Relaxed crystal structures

LiH4BO4 (C2), relaxed in r2SCAN+rVV10:
{"group": "I2", "cell": {"a": 4.269, "b": 7.561, "c": 4.682, "beta": 94.83}, "sites": [["B", "2a", 0, 0, 0], ["Li", "2b", 0.5, 0.2687, 0], ["O", "4c", 0.2318, 0.1079, 0.1778], ["O", "4c", 0.8085, 0.8888, 0.1745], ["H", "4c", 0.1487, 0.1733, 0.3314], ["H", "4c", 0.6196, 0.953, 0.2138]]}

LiH4BO4 (C2), relaxed in vdW-DF-cx:
{"group": "I2", "cell": {"a": 4.291, "b": 7.695, "c": 4.792, "beta": 94.97}, "sites": [["B", "2a", 0, 0, 0], ["Li", "2b", 0.5, 0.2713, 0], ["O", "4c", 0.2341, 0.1069, 0.1741], ["O", "4c", 0.8099, 0.8909, 0.1739], ["H", "4c", 0.1496, 0.1695, 0.3276], ["H", "4c", 0.6178, 0.9544, 0.2083]]}

HBO2 (Cc), relaxed in r2SCAN+rVV10:
{"group": "Cc", "cell": {"a": 5.662, "b": 5.756, "c": 4.227, "beta": 128.51}, "sites": [["B", "4a", 0.01, 0.8561, 0], ["O", "4a", 0.9356, 0.9075, 0.2768], ["O", "4a", 0.3242, 0.8179, 0.2096], ["H", "4a", 0.883, 0.7795, 0.3811]]}

BeH3BO4 (P1), relaxed in r2SCAN+rVV10:
{"group": "P1", "cell": {"a": 4.151, "b": 4.145, "c": 4.41, "alpha": 64.54, "beta": 67.08, "gamma": 91.88}, "sites": [["B", "1a", 0, 0, 0], ["Be", "1a", 0.7552, 0.301, 0.4807], ["O", "1a", 0.0436, 0.1029, 0.2707], ["O", "1a", 0.7461, 0.6651, 0.1682], ["O", "1a", 0.366, 0.9837, 0.7478], ["O", "1a", 0.9072, 0.3229, 0.7604], ["H", "1a", 0.2002, -0.0158, 0.3764], ["H", "1a", 0.8448, 0.4854, 0.8778], ["H", "1a", 0.4283, 0.7705, 0.9049]]}

LiH4BO4 (C2), relaxed in r2SCAN+rVV10:
{"group": "I2", "cell": {"a": 8.35, "b": 4.118, "c": 4.252, "beta": 94.66}, "sites": [["B", "2a", 0, 0, 0], ["Li", "2b", 0.5, -0.012, 0], ["O", "4c", 0.1034, 0.2016, 0.2237], ["O", "4c", 0.0965, 0.7923, 0.8067], ["H", "4c", 0.1607, 0.3686, 0.1184], ["H", "4c", 0.1483, 0.9357, 0.6654]]}

LiH4BO4 (P2), relaxed in r2SCAN+rVV10:
{"group": "P2", "cell": {"a": 4.157, "b": 3.956, "c": 4.417, "beta": 92.88}, "sites": [["B", "1a", 0, 0, 0], ["Li", "1b", 0, 0.4837, 0.5], ["O", "2e", 0.2135, 0.2134, 0.2004], ["O", "2e", 0.1972, 0.7812, 0.8123], ["H", "2e", 0.2761, 0.4056, 0.0778], ["H", "2e", 0.3864, 0.9108, 0.7622]]}

NaH4BO4 (P2), relaxed in r2SCAN+rVV10:
{"group": "P2", "cell": {"a": 4.088, "b": 4.039, "c": 5.188, "beta": 102.83}, "sites": [["B", "1a", 0, 0, 0], ["Na", "1b", 0, 0.6057, 0.5], ["O", "2e", 0.8366, 0.2112, 0.1665], ["O", "2e", 0.7435, 0.7923, 0.8246], ["H", "2e", 0.7166, 0.5906, -0.0794], ["H", "2e", 0.3622, 1.0928, 0.8095]]}

BeH3BO4 (P1), relaxed in r2SCAN+rVV10:
{"group": "P1", "cell": {"a": 4.531, "b": 3.698, "c": 3.804, "alpha": 89.79, "beta": 69.84, "gamma": 79.42}, "sites": [["B", "1a", 0, 0, 0], ["Be", "1a", 1.0029, 0.5192, 0.4793], ["O", "1a", 0.2046, 0.1825, 0.151], ["O", "1a", 0.8036, 0.3065, 0.8515], ["O", "1a", 0.2055, 0.7336, 0.6779], ["O", "1a", 0.8026, 0.8138, 0.2901], ["H", "1a", 0.4062, 0.2298, 0.9694], ["H", "1a", 0.7505, 0.5179, 0.0487], ["H", "1a", 0.3981, 0.8193, 0.5136]]}
